Relaxed structures from a DFT study of W(CO)6 adsorbed on fluorinated wurtzite ZnO(10-10), with 11.9 F per nm²

They can include metastable forms and reference structures, such as a clean host or a free molecule. Learned potentials proposed many of the starting structures, and made any amorphous part.

A slab (C6F32O54WZn64), relaxed in r2SCAN+rVV10 with the first 72 atoms held:
157
Lattice="12.9027 0 0 0 10.3924 0 0 0 34" pbc="T T F"
F 0.228 5.084 5
F 6.679 5.086 5.002
F 0.231 10.291 5
F 6.679 10.28 5.001
F 3.348 4.795 5.56
F 9.8 4.792 5.567
F 3.35 9.99 5.565
F 9.803 9.985 5.575
Zn 5.143 0.086 6.165
Zn 11.598 0.092 6.163
Zn 5.142 5.278 6.165
Zn 11.596 5.282 6.166
Zn 1.609 5.006 6.352
Zn 8.059 5.004 6.354
Zn 1.609 10.204 6.354
Zn 8.057 10.197 6.355
O 4.894 1.881 6.752
O 11.345 1.885 6.753
O 4.891 7.072 6.755
O 11.343 7.074 6.755
F 1.657 1.815 6.924
F 8.106 1.809 6.923
F 1.655 7.01 6.924
F 8.105 7.008 6.924
Zn 6.365 2.623 7.646
Zn 12.816 2.628 7.646
O 0.067 4.546 7.565
O 6.515 4.541 7.564
Zn 6.362 7.818 7.645
Zn 12.815 7.821 7.645
O 0.065 9.74 7.562
O 6.511 9.736 7.564
Zn 3.394 2.386 7.68
Zn 9.843 2.387 7.68
Zn 3.392 7.582 7.68
Zn 9.842 7.583 7.68
F 2.96 4.326 7.984
F 9.396 4.321 7.989
F 2.952 9.521 7.987
F 9.393 9.515 7.994
Zn 0.012 5.168 9.414
Zn 6.463 5.165 9.413
Zn 0.011 10.362 9.412
Zn 6.462 10.361 9.413
O 0.015 1.943 9.505
O 6.466 1.941 9.506
O 0.015 7.141 9.506
O 6.466 7.138 9.506
O 3.229 1.921 9.574
O 9.68 1.92 9.573
O 3.228 7.118 9.574
O 9.68 7.115 9.574
Zn 3.212 5.186 9.766
Zn 9.664 5.185 9.766
Zn 3.213 10.382 9.767
Zn 9.664 10.382 9.767
Zn 1.595 2.583 10.441
Zn 4.875 2.57 10.447
Zn 8.046 2.583 10.441
Zn 11.327 2.569 10.447
Zn 1.595 7.781 10.441
Zn 4.876 7.765 10.447
Zn 8.047 7.78 10.441
Zn 11.326 7.766 10.447
O 1.552 4.545 10.519
O 4.884 4.542 10.481
O 8.002 4.544 10.52
O 11.336 4.541 10.481
O 1.551 9.742 10.519
O 4.884 9.737 10.481
O 8.002 9.741 10.52
O 11.336 9.738 10.481
O 1.55 1.964 12.311
O 4.892 1.955 12.343
O 7.999 1.962 12.31
O 11.345 1.95 12.342
Zn 4.905 5.181 12.338
Zn 11.359 5.189 12.341
O 1.544 7.157 12.315
O 4.892 7.156 12.346
O 8.004 7.16 12.314
Zn 4.904 10.374 12.345
Zn 11.357 10.365 12.35
Zn 1.569 -0.001 12.375
Zn 8.015 -0.001 12.373
Zn 1.566 5.192 12.379
Zn 8.019 5.195 12.376
O 11.345 7.162 12.353
Zn 9.667 2.608 13.037
Zn 3.217 2.604 13.054
Zn 3.211 7.794 13.053
Zn 9.666 7.794 13.068
O 3.241 4.543 13.194
O 9.693 4.545 13.193
O 3.236 9.732 13.202
O 9.68 9.735 13.207
O 6.453 4.549 13.322
O 0 4.571 13.345
O 0.012 9.729 13.328
O 6.458 9.749 13.339
Zn 0.015 2.6 13.413
Zn 6.466 2.58 13.428
Zn 6.467 7.78 13.424
Zn 0.02 7.759 13.452
F 2.983 1.733 14.832
F 9.407 1.779 14.832
F 2.945 6.947 14.84
F 9.426 6.928 14.858
Zn 3.414 5.008 15.087
Zn 9.866 4.972 15.091
Zn 3.411 10.178 15.095
Zn 9.824 10.224 15.091
Zn 6.351 0.037 15.197
Zn 12.831 0.045 15.166
Zn 6.361 5.24 15.175
Zn 12.816 5.23 15.226
O 0.071 1.96 15.252
O 6.504 1.952 15.277
O 0.054 7.156 15.325
O 6.529 7.155 15.273
F 1.68 4.341 15.74
F 8.104 4.361 15.742
F 1.673 9.628 15.854
F 8.109 9.627 15.882
O 4.882 4.515 16.07
O 11.327 4.46 16.076
O 4.879 9.669 16.072
O 11.318 9.78 16.051
Zn 1.615 2.412 16.457
Zn 8.058 2.437 16.48
Zn 1.604 7.644 16.518
Zn 8.07 7.627 16.474
Zn 11.584 2.645 16.625
Zn 5.136 2.717 16.651
Zn 5.144 7.88 16.665
Zn 11.596 8.004 16.655
F 3.347 2.231 17.266
F 9.796 2.193 17.276
F 3.348 7.402 17.278
F 9.816 7.517 17.279
F 0.22 2.47 17.811
F 6.675 2.553 17.826
F 6.689 7.713 17.83
F 0.236 8.061 17.829
O 0.736 5.361 18.067
O 8.894 4.96 18.288
C 12.791 5.306 18.844
C 9.809 5.055 18.972
O 11.026 8.413 20.027
C 11.158 7.285 20.133
W 11.361 5.248 20.281
O 11.592 2.063 20.435
C 11.521 3.2 20.378
C 12.849 5.466 21.679
C 9.991 5.213 21.815
O 0.766 5.591 22.463
O 9.242 5.197 22.675

A slab (C6F32O54WZn64), relaxed in r2SCAN+rVV10 with the first 72 atoms held:
157
Lattice="12.9027 0 0 0 10.3924 0 0 0 34" pbc="T T F"
F 0.228 5.084 5
F 6.679 5.086 5.002
F 0.231 10.291 5
F 6.679 10.28 5.001
F 3.348 4.795 5.56
F 9.8 4.792 5.567
F 3.35 9.99 5.565
F 9.803 9.985 5.575
Zn 5.143 0.086 6.165
Zn 11.598 0.092 6.163
Zn 5.142 5.278 6.165
Zn 11.596 5.282 6.166
Zn 1.609 5.006 6.352
Zn 8.059 5.004 6.354
Zn 1.609 10.204 6.354
Zn 8.057 10.197 6.355
O 4.894 1.881 6.752
O 11.345 1.885 6.753
O 4.891 7.072 6.755
O 11.343 7.074 6.755
F 1.657 1.815 6.924
F 8.106 1.809 6.923
F 1.655 7.01 6.924
F 8.105 7.008 6.924
Zn 6.365 2.623 7.646
Zn 12.816 2.628 7.646
O 0.067 4.546 7.565
O 6.515 4.541 7.564
Zn 6.362 7.818 7.645
Zn 12.815 7.821 7.645
O 0.065 9.74 7.562
O 6.511 9.736 7.564
Zn 3.394 2.386 7.68
Zn 9.843 2.387 7.68
Zn 3.392 7.582 7.68
Zn 9.842 7.583 7.68
F 2.96 4.326 7.984
F 9.396 4.321 7.989
F 2.952 9.521 7.987
F 9.393 9.515 7.994
Zn 0.012 5.168 9.414
Zn 6.463 5.165 9.413
Zn 0.011 10.362 9.412
Zn 6.462 10.361 9.413
O 0.015 1.943 9.505
O 6.466 1.941 9.506
O 0.015 7.141 9.506
O 6.466 7.138 9.506
O 3.229 1.921 9.574
O 9.68 1.92 9.573
O 3.228 7.118 9.574
O 9.68 7.115 9.574
Zn 3.212 5.186 9.766
Zn 9.664 5.185 9.766
Zn 3.213 10.382 9.767
Zn 9.664 10.382 9.767
Zn 1.595 2.583 10.441
Zn 4.875 2.57 10.447
Zn 8.046 2.583 10.441
Zn 11.327 2.569 10.447
Zn 1.595 7.781 10.441
Zn 4.876 7.765 10.447
Zn 8.047 7.78 10.441
Zn 11.326 7.766 10.447
O 1.552 4.545 10.519
O 4.884 4.542 10.481
O 8.002 4.544 10.52
O 11.336 4.541 10.481
O 1.551 9.742 10.519
O 4.884 9.737 10.481
O 8.002 9.741 10.52
O 11.336 9.738 10.481
O 1.552 1.964 12.314
O 7.995 1.961 12.315
O 11.343 1.96 12.345
Zn 4.905 5.17 12.349
Zn 11.355 5.178 12.345
O 4.894 7.147 12.343
O 1.548 7.159 12.31
O 8.002 7.16 12.311
O 11.344 7.151 12.343
Zn 4.908 10.384 12.341
Zn 11.356 10.378 12.338
Zn 1.567 -0.001 12.376
O 4.894 1.966 12.353
Zn 1.564 5.196 12.373
Zn 8.02 5.195 12.375
Zn 8.017 10.388 12.379
Zn 3.216 7.804 13.037
Zn 3.214 2.599 13.067
Zn 9.662 2.598 13.053
Zn 9.668 7.8 13.054
O 3.229 4.54 13.207
O 9.688 4.536 13.202
O 3.242 9.742 13.193
O 9.692 9.74 13.194
O 6.463 4.533 13.328
O 0.007 4.553 13.338
O 0.002 9.745 13.322
O 6.451 9.767 13.346
Zn 0.015 2.584 13.423
Zn 0.014 7.776 13.428
Zn 6.466 7.797 13.414
Zn 6.471 2.563 13.451
F 9.396 1.751 14.84
F 9.436 6.931 14.832
F 2.954 6.977 14.832
F 2.971 1.732 14.855
Zn 3.372 5.029 15.09
Zn 9.863 4.983 15.095
Zn 3.413 10.169 15.092
Zn 9.865 10.204 15.087
Zn 6.363 0.035 15.226
Zn 12.812 0.044 15.175
Zn 6.38 5.242 15.166
Zn 12.803 5.234 15.197
O 0.076 1.959 15.271
O 6.505 1.96 15.325
O 0.053 7.149 15.277
O 6.522 7.157 15.253
F 8.131 9.539 15.74
F 1.653 9.559 15.745
F 1.658 4.431 15.881
F 8.125 4.432 15.852
O 11.331 4.474 16.072
O 4.866 4.586 16.052
O 4.875 9.657 16.077
O 11.334 9.711 16.07
Zn 1.618 2.431 16.472
Zn 8.056 2.448 16.517
Zn 1.607 7.634 16.481
Zn 8.066 7.61 16.458
Zn 5.132 7.842 16.625
Zn 11.595 2.685 16.664
Zn 5.145 2.81 16.655
Zn 11.587 7.913 16.651
F 9.799 2.206 17.278
F 3.365 2.318 17.275
F 3.345 7.389 17.276
F 9.797 7.43 17.267
F 0.238 2.515 17.828
F 6.689 2.872 17.827
F 6.67 7.672 17.812
F 0.223 7.75 17.826
O 7.189 0.176 18.063
O 2.45 10.149 18.295
C 6.343 0.126 18.841
C 3.364 10.255 18.978
O 4.559 3.238 19.997
C 4.7 2.112 20.113
W 4.917 0.078 20.283
C 5.09 8.424 20.402
O 5.168 7.289 20.47
C 6.41 0.329 21.672
C 3.553 0.058 21.824
O 7.233 0.475 22.448
O 2.807 0.052 22.687

A slab (C6F32O54WZn64), relaxed in r2SCAN+rVV10 with the first 72 atoms held:
157
Lattice="12.9027 0 0 0 10.3924 0 0 0 34" pbc="T T F"
F 0.228 5.084 5
F 6.679 5.086 5.002
F 0.231 10.291 5
F 6.679 10.28 5.001
F 3.348 4.795 5.56
F 9.8 4.792 5.567
F 3.35 9.99 5.565
F 9.803 9.985 5.575
Zn 5.143 0.086 6.165
Zn 11.598 0.092 6.163
Zn 5.142 5.278 6.165
Zn 11.596 5.282 6.166
Zn 1.609 5.006 6.352
Zn 8.059 5.004 6.354
Zn 1.609 10.204 6.354
Zn 8.057 10.197 6.355
O 4.894 1.881 6.752
O 11.345 1.885 6.753
O 4.891 7.072 6.755
O 11.343 7.074 6.755
F 1.657 1.815 6.924
F 8.106 1.809 6.923
F 1.655 7.01 6.924
F 8.105 7.008 6.924
Zn 6.365 2.623 7.646
Zn 12.816 2.628 7.646
O 0.067 4.546 7.565
O 6.515 4.541 7.564
Zn 6.362 7.818 7.645
Zn 12.815 7.821 7.645
O 0.065 9.74 7.562
O 6.511 9.736 7.564
Zn 3.394 2.386 7.68
Zn 9.843 2.387 7.68
Zn 3.392 7.582 7.68
Zn 9.842 7.583 7.68
F 2.96 4.326 7.984
F 9.396 4.321 7.989
F 2.952 9.521 7.987
F 9.393 9.515 7.994
Zn 0.012 5.168 9.414
Zn 6.463 5.165 9.413
Zn 0.011 10.362 9.412
Zn 6.462 10.361 9.413
O 0.015 1.943 9.505
O 6.466 1.941 9.506
O 0.015 7.141 9.506
O 6.466 7.138 9.506
O 3.229 1.921 9.574
O 9.68 1.92 9.573
O 3.228 7.118 9.574
O 9.68 7.115 9.574
Zn 3.212 5.186 9.766
Zn 9.664 5.185 9.766
Zn 3.213 10.382 9.767
Zn 9.664 10.382 9.767
Zn 1.595 2.583 10.441
Zn 4.875 2.57 10.447
Zn 8.046 2.583 10.441
Zn 11.327 2.569 10.447
Zn 1.595 7.781 10.441
Zn 4.876 7.765 10.447
Zn 8.047 7.78 10.441
Zn 11.326 7.766 10.447
O 1.552 4.545 10.519
O 4.884 4.542 10.481
O 8.002 4.544 10.52
O 11.336 4.541 10.481
O 1.551 9.742 10.519
O 4.884 9.737 10.481
O 8.002 9.741 10.52
O 11.336 9.738 10.481
O 4.918 1.948 12.315
O 1.61 1.951 12.294
O 8.031 1.968 12.323
Zn 4.884 5.173 12.35
Zn 11.34 5.174 12.343
O 4.881 7.149 12.348
O 11.325 7.148 12.343
O 1.541 7.155 12.307
O 7.998 7.161 12.315
Zn 4.895 10.371 12.35
Zn 11.361 10.381 12.345
Zn 8.002 0.005 12.374
O 11.355 1.967 12.357
Zn 1.554 5.194 12.37
Zn 8.011 5.195 12.374
Zn 1.552 10.386 12.383
Zn 9.659 7.835 13.036
Zn 3.25 2.585 13.076
Zn 9.682 2.577 13.12
Zn 3.204 7.801 13.05
O 3.21 4.533 13.202
O 9.677 4.53 13.218
O 3.225 9.738 13.216
O 9.681 9.772 13.213
O 12.894 4.537 13.334
O 6.449 4.569 13.34
O 6.452 9.726 13.333
O 12.897 9.742 13.339
Zn 0.063 2.564 13.399
Zn 6.466 2.596 13.392
Zn 0.005 7.784 13.415
Zn 6.455 7.756 13.434
F 2.95 6.945 14.836
F 9.384 6.998 14.828
F 3.455 1.799 14.881
F 9.461 1.8 14.968
O 0.411 1.866 15.137
Zn 3.333 4.989 15.095
Zn 9.787 5.037 15.077
Zn 3.367 10.193 15.108
Zn 9.867 10.226 15.107
Zn 6.343 0.036 15.177
Zn 12.806 0.06 15.229
O 6.503 1.95 15.219
Zn 6.295 5.222 15.215
Zn 12.792 5.21 15.168
O 0.063 7.132 15.246
O 6.49 7.142 15.303
F 8.078 4.441 15.878
F 1.673 9.566 15.9
F 8.124 9.643 15.86
O 4.81 4.424 16.017
F 1.613 4.5 15.968
O 11.334 9.636 16.046
O 11.259 4.692 16.133
O 4.863 9.718 16.078
Zn 8.056 7.665 16.444
Zn 1.485 2.482 16.546
Zn 7.898 2.458 16.489
Zn 4.957 2.594 16.532
Zn 1.606 7.587 16.463
Zn 11.578 7.827 16.6
Zn 5.132 7.934 16.665
F 3.356 7.392 17.273
F 9.779 7.351 17.272
F 3.171 2.268 17.355
Zn 11.24 3.298 17.367
F 9.507 2.501 17.54
F 6.446 2.367 17.789
F 0.199 7.625 17.81
F 6.713 7.947 17.826
F 0.023 2.635 17.863
O 6.601 5.201 18.222
C 7.256 5.383 19.14
O 10.914 4.502 19.195
C 10.015 4.964 19.763
O 9.038 8.692 19.831
C 8.827 7.619 20.148
W 8.441 5.691 20.774
C 8.03 3.786 21.412
O 7.808 2.724 21.762
C 6.791 6.387 21.812
C 9.625 6.007 22.423
O 5.879 6.762 22.382
O 10.288 6.179 23.336

A slab (C6F32O54WZn64), relaxed in r2SCAN+rVV10 with the first 72 atoms held:
157
Lattice="12.9027 0 0 0 10.3924 0 0 0 34" pbc="T T F"
F 0.228 5.084 5
F 6.679 5.086 5.002
F 0.231 10.291 5
F 6.679 10.28 5.001
F 3.348 4.795 5.56
F 9.8 4.792 5.567
F 3.35 9.99 5.565
F 9.803 9.985 5.575
Zn 5.143 0.086 6.165
Zn 11.598 0.092 6.163
Zn 5.142 5.278 6.165
Zn 11.596 5.282 6.166
Zn 1.609 5.006 6.352
Zn 8.059 5.004 6.354
Zn 1.609 10.204 6.354
Zn 8.057 10.197 6.355
O 4.894 1.881 6.752
O 11.345 1.885 6.753
O 4.891 7.072 6.755
O 11.343 7.074 6.755
F 1.657 1.815 6.924
F 8.106 1.809 6.923
F 1.655 7.01 6.924
F 8.105 7.008 6.924
Zn 6.365 2.623 7.646
Zn 12.816 2.628 7.646
O 0.067 4.546 7.565
O 6.515 4.541 7.564
Zn 6.362 7.818 7.645
Zn 12.815 7.821 7.645
O 0.065 9.74 7.562
O 6.511 9.736 7.564
Zn 3.394 2.386 7.68
Zn 9.843 2.387 7.68
Zn 3.392 7.582 7.68
Zn 9.842 7.583 7.68
F 2.96 4.326 7.984
F 9.396 4.321 7.989
F 2.952 9.521 7.987
F 9.393 9.515 7.994
Zn 0.012 5.168 9.414
Zn 6.463 5.165 9.413
Zn 0.011 10.362 9.412
Zn 6.462 10.361 9.413
O 0.015 1.943 9.505
O 6.466 1.941 9.506
O 0.015 7.141 9.506
O 6.466 7.138 9.506
O 3.229 1.921 9.574
O 9.68 1.92 9.573
O 3.228 7.118 9.574
O 9.68 7.115 9.574
Zn 3.212 5.186 9.766
Zn 9.664 5.185 9.766
Zn 3.213 10.382 9.767
Zn 9.664 10.382 9.767
Zn 1.595 2.583 10.441
Zn 4.875 2.57 10.447
Zn 8.046 2.583 10.441
Zn 11.327 2.569 10.447
Zn 1.595 7.781 10.441
Zn 4.876 7.765 10.447
Zn 8.047 7.78 10.441
Zn 11.326 7.766 10.447
O 1.552 4.545 10.519
O 4.884 4.542 10.481
O 8.002 4.544 10.52
O 11.336 4.541 10.481
O 1.551 9.742 10.519
O 4.884 9.737 10.481
O 8.002 9.741 10.52
O 11.336 9.738 10.481
O 1.546 1.958 12.317
O 4.897 1.964 12.35
O 8.002 1.968 12.313
Zn 4.902 5.174 12.346
Zn 11.361 5.173 12.347
O 11.343 7.149 12.343
O 1.547 7.155 12.313
O 4.894 7.15 12.343
O 8.002 7.164 12.308
Zn 4.923 10.383 12.336
Zn 11.345 10.379 12.344
Zn 8.022 0.005 12.376
O 11.345 1.961 12.35
Zn 1.568 5.19 12.378
Zn 8.015 5.201 12.369
Zn 1.559 10.385 12.375
Zn 3.214 7.802 13.046
Zn 9.67 7.805 13.045
Zn 3.211 2.583 13.065
Zn 9.668 2.608 13.055
O 3.236 4.525 13.201
O 9.681 4.547 13.197
O 3.25 9.742 13.164
O 9.682 9.742 13.216
O 0.009 4.532 13.331
O 6.461 4.553 13.336
O 6.466 9.763 13.347
O 12.894 9.75 13.324
Zn 6.471 2.584 13.433
Zn 0.013 7.781 13.429
Zn 6.467 7.792 13.412
Zn 0.018 2.563 13.451
F 9.413 1.752 14.84
F 2.983 6.925 14.825
F 9.405 6.969 14.834
F 2.96 1.742 14.865
Zn 3.407 4.971 15.091
Zn 9.834 5.024 15.083
Zn 3.418 10.188 15.056
Zn 9.853 10.194 15.112
Zn 12.825 0.034 15.196
Zn 6.365 0.052 15.209
Zn 12.81 5.205 15.187
Zn 6.374 5.261 15.18
O 0.07 1.952 15.317
O 6.524 1.97 15.291
O 0.048 7.121 15.267
O 6.533 7.176 15.26
F 1.675 9.461 15.607
F 1.673 4.426 15.859
F 8.115 4.439 15.876
F 8.118 9.636 15.904
O 11.3 4.514 16.05
O 4.894 4.543 16.074
O 4.871 9.686 16.053
O 11.337 9.684 16.062
Zn 1.621 7.581 16.425
Zn 1.604 2.437 16.543
Zn 8.079 2.446 16.478
Zn 8.07 7.635 16.48
Zn 5.148 7.889 16.628
Zn 11.606 7.89 16.648
Zn 11.582 2.735 16.66
Zn 5.171 2.757 16.668
F 9.81 2.207 17.276
F 3.384 2.31 17.303
F 9.81 7.422 17.268
F 3.35 7.456 17.262
O 1.363 0.371 17.844
F 6.711 2.628 17.837
F 0.214 2.852 17.835
F 6.669 7.673 17.819
F 0.271 7.786 17.807
C 1.973 0.144 18.8
O 5.77 10.333 18.834
C 4.787 10.265 19.412
O 2.736 7.047 20.148
C 2.857 8.176 20.252
W 3.034 10.216 20.475
C 3.179 1.859 20.688
O 3.26 2.992 20.79
C 1.295 10.223 21.563
C 4.119 9.948 22.211
O 0.325 10.233 22.165
O 4.716 9.81 23.173
